Relaxed structures from a DFT study of the reaction Si2H6(g) → Si2H5* + H* (dissociative adsorption) at the two atoms of one dimer (bare Ge and bare Ge) on clean Si(001)-2×1, with its top layer of Ge

They can include metastable forms and reference structures, such as a clean host or a free molecule. Learned potentials proposed many of the starting structures, and made any amorphous part.

A slab (Ge16H38Si98), relaxed in r2SCAN+rVV10 with the first 64 atoms held:
152
Lattice="15.3748 0 0 0 15.3748 0 0 0 27.5" pbc="T T F"
H 1.922 0.789 6
H 5.766 0.789 6
H 9.609 0.789 6
H 13.453 0.789 6
H 1.922 3.055 6
H 5.766 3.055 6
H 9.609 3.055 6
H 13.453 3.055 6
H 1.922 4.633 6
H 5.766 4.633 6
H 9.609 4.633 6
H 13.453 4.633 6
H 1.922 6.899 6
H 5.766 6.899 6
H 9.609 6.899 6
H 13.453 6.899 6
H 1.922 8.476 6
H 5.766 8.476 6
H 9.609 8.476 6
H 13.453 8.476 6
H 1.922 10.742 6
H 5.766 10.742 6
H 9.609 10.742 6
H 13.453 10.742 6
H 1.922 12.32 6
H 5.766 12.32 6
H 9.609 12.32 6
H 13.453 12.32 6
H 1.922 14.586 6
H 5.766 14.586 6
H 9.609 14.586 6
H 13.453 14.586 6
Si 1.922 1.922 6.968
Si 5.766 1.922 6.968
Si 9.609 1.922 6.968
Si 13.453 1.922 6.968
Si 1.922 5.766 6.968
Si 5.766 5.766 6.968
Si 9.609 5.766 6.968
Si 13.453 5.766 6.968
Si 1.922 9.609 6.968
Si 5.766 9.609 6.968
Si 9.609 9.609 6.968
Si 13.453 9.609 6.968
Si 1.922 13.453 6.968
Si 5.766 13.453 6.968
Si 9.609 13.453 6.968
Si 13.453 13.453 6.968
Si 0 1.922 8.327
Si 3.844 1.922 8.327
Si 7.687 1.922 8.327
Si 11.531 1.922 8.327
Si 0 5.766 8.327
Si 3.844 5.766 8.327
Si 7.687 5.766 8.327
Si 11.531 5.766 8.327
Si 0 9.609 8.327
Si 3.844 9.609 8.327
Si 7.687 9.609 8.327
Si 11.531 9.609 8.327
Si 0 13.453 8.327
Si 3.844 13.453 8.327
Si 7.687 13.453 8.327
Si 11.531 13.453 8.327
Si 3.897 0 9.685
Si 7.675 0 9.685
Si 11.581 0 9.685
Si 15.362 0 9.685
Si 3.859 3.844 9.686
Si 7.639 3.844 9.686
Si 11.544 3.842 9.681
Si 15.324 3.843 9.684
Si 3.895 7.687 9.685
Si 7.673 7.687 9.683
Si 11.58 7.687 9.683
Si 15.36 7.686 9.681
Si 3.859 11.531 9.684
Si 7.639 11.531 9.686
Si 11.544 11.533 9.681
Si 15.323 11.533 9.682
Si 1.947 -0.002 10.965
Si 9.632 -0.001 10.968
Si 1.899 3.843 10.964
Si 9.59 3.844 10.965
Si 1.942 7.684 10.961
Si 9.63 7.687 10.962
Si 1.898 11.533 10.96
Si 9.59 11.532 10.964
Si 5.793 0 11.122
Si 13.478 0.001 11.12
Si 5.743 3.846 11.124
Si 13.427 3.841 11.115
Si 5.79 7.687 11.121
Si 13.476 7.688 11.115
Si 5.743 11.53 11.122
Si 13.426 11.536 11.114
Si 1.922 1.922 12.301
Si 9.608 1.922 12.304
Si 1.918 5.765 12.302
Si 9.604 5.765 12.296
Si 1.913 9.608 12.291
Si 9.605 9.611 12.293
Si 1.923 13.45 12.302
Si 9.609 13.451 12.305
Si 5.768 1.923 12.518
Si 13.45 1.922 12.515
Si 5.771 5.768 12.523
Si 13.443 5.763 12.506
Si 5.769 9.607 12.518
Si 13.444 9.614 12.503
Si 5.768 13.451 12.519
Si 13.452 13.454 12.515
Si 3.771 1.794 13.793
Si 11.456 1.798 13.797
Si 0.071 2.049 13.791
Si 7.761 2.052 13.8
Si 0.061 5.629 13.786
Si 7.777 5.642 13.787
Si 3.769 5.892 13.794
Si 11.453 5.904 13.787
Si 3.76 9.483 13.775
Si 11.455 9.476 13.783
Si 0.061 9.747 13.78
Si 7.775 9.732 13.781
Si 0.073 13.322 13.793
Si 7.762 13.322 13.802
Si 3.772 13.58 13.796
Si 11.459 13.584 13.797
Ge 0.933 -0.001 14.603
Ge 8.624 0 14.608
Ge 2.906 3.842 14.606
Ge 10.595 3.852 14.599
Ge 0.897 7.689 14.584
Ge 2.91 11.53 14.607
Ge 10.603 11.529 14.597
Ge 8.593 7.69 14.701
Ge 3.316 0 15.406
Ge 11.007 0.003 15.409
Ge 0.521 3.842 15.406
Ge 8.216 3.853 15.402
Ge 3.273 7.696 15.375
Ge 11.041 7.692 15.42
Ge 0.522 11.528 15.407
Ge 8.223 11.517 15.397
H 7.938 7.862 16.531
H 5.205 10.214 16.471
H 5.956 6.496 16.598
Si 6.692 7.527 17.362
Si 5.543 9.531 17.746
H 4.305 9.226 18.506
H 7.247 6.937 18.606
H 6.421 10.407 18.561

A slab (Ge16H38Si98), relaxed in r2SCAN+rVV10 with the first 64 atoms held:
152
Lattice="15.3748 0 0 0 15.3748 0 0 0 27.5" pbc="T T F"
H 1.922 0.789 6
H 5.766 0.789 6
H 9.609 0.789 6
H 13.453 0.789 6
H 1.922 3.055 6
H 5.766 3.055 6
H 9.609 3.055 6
H 13.453 3.055 6
H 1.922 4.633 6
H 5.766 4.633 6
H 9.609 4.633 6
H 13.453 4.633 6
H 1.922 6.899 6
H 5.766 6.899 6
H 9.609 6.899 6
H 13.453 6.899 6
H 1.922 8.476 6
H 5.766 8.476 6
H 9.609 8.476 6
H 13.453 8.476 6
H 1.922 10.742 6
H 5.766 10.742 6
H 9.609 10.742 6
H 13.453 10.742 6
H 1.922 12.32 6
H 5.766 12.32 6
H 9.609 12.32 6
H 13.453 12.32 6
H 1.922 14.586 6
H 5.766 14.586 6
H 9.609 14.586 6
H 13.453 14.586 6
Si 1.922 1.922 6.968
Si 5.766 1.922 6.968
Si 9.609 1.922 6.968
Si 13.453 1.922 6.968
Si 1.922 5.766 6.968
Si 5.766 5.766 6.968
Si 9.609 5.766 6.968
Si 13.453 5.766 6.968
Si 1.922 9.609 6.968
Si 5.766 9.609 6.968
Si 9.609 9.609 6.968
Si 13.453 9.609 6.968
Si 1.922 13.453 6.968
Si 5.766 13.453 6.968
Si 9.609 13.453 6.968
Si 13.453 13.453 6.968
Si 0 1.922 8.327
Si 3.844 1.922 8.327
Si 7.687 1.922 8.327
Si 11.531 1.922 8.327
Si 0 5.766 8.327
Si 3.844 5.766 8.327
Si 7.687 5.766 8.327
Si 11.531 5.766 8.327
Si 0 9.609 8.327
Si 3.844 9.609 8.327
Si 7.687 9.609 8.327
Si 11.531 9.609 8.327
Si 0 13.453 8.327
Si 3.844 13.453 8.327
Si 7.687 13.453 8.327
Si 11.531 13.453 8.327
Si 3.894 0 9.683
Si 7.674 0 9.684
Si 11.581 0 9.685
Si 15.36 0 9.684
Si 3.857 3.843 9.684
Si 7.638 3.844 9.685
Si 11.545 3.842 9.682
Si 15.323 3.843 9.685
Si 3.895 7.687 9.684
Si 7.675 7.688 9.683
Si 11.582 7.687 9.684
Si 15.361 7.688 9.685
Si 3.858 11.531 9.684
Si 7.64 11.531 9.686
Si 11.547 11.532 9.682
Si 15.324 11.531 9.685
Si 1.944 0 10.963
Si 9.632 0.001 10.966
Si 1.898 3.844 10.964
Si 9.59 3.842 10.963
Si 1.945 7.687 10.963
Si 9.632 7.689 10.963
Si 1.9 11.53 10.964
Si 9.593 11.532 10.963
Si 5.789 0.002 11.117
Si 13.476 0 11.121
Si 5.741 3.843 11.118
Si 13.427 3.843 11.12
Si 5.79 7.688 11.118
Si 13.477 7.687 11.12
Si 5.742 11.53 11.119
Si 13.427 11.53 11.121
Si 1.921 1.922 12.3
Si 9.607 1.923 12.304
Si 1.92 5.766 12.3
Si 9.606 5.763 12.292
Si 1.923 9.608 12.303
Si 9.609 9.614 12.296
Si 1.921 13.453 12.299
Si 9.61 13.452 12.3
Si 5.765 1.922 12.514
Si 13.449 1.922 12.517
Si 5.766 5.766 12.512
Si 13.446 5.764 12.515
Si 5.768 9.609 12.516
Si 13.446 9.607 12.517
Si 5.761 13.455 12.511
Si 13.45 13.453 12.516
Si 3.77 1.792 13.792
Si 11.454 1.795 13.799
Si 0.072 2.048 13.792
Si 7.757 2.055 13.797
Si 0.07 5.634 13.792
Si 7.77 5.635 13.77
Si 3.771 5.893 13.79
Si 11.448 5.896 13.79
Si 3.774 9.481 13.795
Si 11.452 9.471 13.799
Si 0.071 9.734 13.791
Si 7.775 9.738 13.774
Si 0.072 13.322 13.792
Si 7.757 13.333 13.785
Si 3.768 13.582 13.792
Si 11.456 13.581 13.794
Ge 8.62 0.005 14.604
Ge 2.911 3.843 14.602
Ge 10.584 3.847 14.601
Ge 0.931 7.684 14.603
Ge 2.909 11.531 14.604
Ge 10.599 11.528 14.601
Ge 0.934 15.373 14.603
Ge 8.567 7.684 14.691
Ge 3.317 0 15.406
Ge 11.002 -0.001 15.408
Ge 0.528 3.841 15.405
Ge 8.202 3.857 15.398
Ge 3.315 7.684 15.403
Ge 11.006 7.678 15.423
Ge 0.526 11.528 15.403
Ge 8.211 11.538 15.381
H 7.674 7.509 16.415
H 6.063 9.27 16.758
Si 7.047 8.428 17.477
H 9.897 9.851 17.642
H 6.344 7.466 18.362
Si 8.772 9.578 18.566
H 8.23 10.845 19.114
H 9.254 8.721 19.68

A slab (Ge16H38Si98), relaxed in r2SCAN+rVV10 with the first 64 atoms held:
152
Lattice="15.3748 0 0 0 15.3748 0 0 0 27.5" pbc="T T F"
H 1.922 0.789 6
H 5.766 0.789 6
H 9.609 0.789 6
H 13.453 0.789 6
H 1.922 3.055 6
H 5.766 3.055 6
H 9.609 3.055 6
H 13.453 3.055 6
H 1.922 4.633 6
H 5.766 4.633 6
H 9.609 4.633 6
H 13.453 4.633 6
H 1.922 6.899 6
H 5.766 6.899 6
H 9.609 6.899 6
H 13.453 6.899 6
H 1.922 8.476 6
H 5.766 8.476 6
H 9.609 8.476 6
H 13.453 8.476 6
H 1.922 10.742 6
H 5.766 10.742 6
H 9.609 10.742 6
H 13.453 10.742 6
H 1.922 12.32 6
H 5.766 12.32 6
H 9.609 12.32 6
H 13.453 12.32 6
H 1.922 14.586 6
H 5.766 14.586 6
H 9.609 14.586 6
H 13.453 14.586 6
Si 1.922 1.922 6.968
Si 5.766 1.922 6.968
Si 9.609 1.922 6.968
Si 13.453 1.922 6.968
Si 1.922 5.766 6.968
Si 5.766 5.766 6.968
Si 9.609 5.766 6.968
Si 13.453 5.766 6.968
Si 1.922 9.609 6.968
Si 5.766 9.609 6.968
Si 9.609 9.609 6.968
Si 13.453 9.609 6.968
Si 1.922 13.453 6.968
Si 5.766 13.453 6.968
Si 9.609 13.453 6.968
Si 13.453 13.453 6.968
Si 0 1.922 8.327
Si 3.844 1.922 8.327
Si 7.687 1.922 8.327
Si 11.531 1.922 8.327
Si 0 5.766 8.327
Si 3.844 5.766 8.327
Si 7.687 5.766 8.327
Si 11.531 5.766 8.327
Si 0 9.609 8.327
Si 3.844 9.609 8.327
Si 7.687 9.609 8.327
Si 11.531 9.609 8.327
Si 0 13.453 8.327
Si 3.844 13.453 8.327
Si 7.687 13.453 8.327
Si 11.531 13.453 8.327
Si 3.894 0 9.683
Si 7.674 0 9.684
Si 11.58 0 9.686
Si 15.359 0 9.685
Si 3.857 3.843 9.683
Si 7.639 3.844 9.684
Si 11.549 3.841 9.679
Si 15.324 3.844 9.684
Si 3.895 7.688 9.684
Si 7.675 7.687 9.683
Si 11.581 7.688 9.685
Si 15.361 7.687 9.685
Si 3.858 11.531 9.685
Si 7.636 11.531 9.684
Si 11.544 11.532 9.683
Si 15.323 11.532 9.683
Si 1.944 0 10.963
Si 9.631 -0.001 10.969
Si 1.899 3.844 10.963
Si 9.594 3.839 10.957
Si 1.946 7.688 10.963
Si 9.632 7.687 10.964
Si 1.898 11.531 10.963
Si 9.586 11.529 10.964
Si 5.789 -0.001 11.116
Si 13.475 0.001 11.123
Si 5.741 3.843 11.117
Si 13.428 3.844 11.118
Si 5.791 7.689 11.117
Si 13.476 7.688 11.12
Si 5.742 11.53 11.121
Si 13.427 11.534 11.117
Si 1.918 1.922 12.299
Si 9.606 1.925 12.303
Si 1.923 5.766 12.301
Si 9.614 5.756 12.286
Si 1.92 9.609 12.301
Si 9.598 9.61 12.298
Si 1.919 13.453 12.299
Si 9.606 13.45 12.304
Si 5.761 1.92 12.509
Si 13.447 1.925 12.518
Si 5.767 5.766 12.51
Si 13.45 5.764 12.515
Si 5.769 9.608 12.519
Si 13.45 9.613 12.511
Si 5.764 13.454 12.514
Si 13.448 13.453 12.518
Si 3.768 1.795 13.789
Si 11.451 1.804 13.799
Si 7.751 2.049 13.789
Si 0.07 2.051 13.792
Si 0.072 5.636 13.791
Si 7.777 5.628 13.756
Si 3.774 5.897 13.792
Si 11.455 5.896 13.791
Si 3.772 9.481 13.79
Si 11.451 9.494 13.78
Si 0.071 9.738 13.792
Si 7.769 9.736 13.792
Si 0.071 13.323 13.793
Si 7.756 13.323 13.796
Si 3.768 13.586 13.789
Si 11.453 13.585 13.8
Ge 0.931 0 14.602
Ge 8.617 0.001 14.603
Ge 2.91 3.847 14.599
Ge 10.584 3.853 14.614
Ge 0.931 7.687 14.604
Ge 2.916 11.533 14.602
Ge 10.582 11.536 14.606
Ge 8.568 7.674 14.685
Ge 3.315 0.003 15.403
Ge 10.999 0.007 15.406
Ge 0.527 3.844 15.404
Ge 8.188 3.853 15.386
Ge 3.317 7.69 15.404
Ge 11.014 7.7 15.388
Ge 0.531 11.53 15.405
Ge 8.199 11.528 15.407
H 7.666 7.395 16.391
H 10.449 5.368 17.35
Si 8.204 7.628 17.816
H 8.838 8.966 17.796
Si 9.638 5.894 18.473
H 6.958 7.677 18.627
H 8.823 4.803 19.061
H 10.54 6.451 19.514
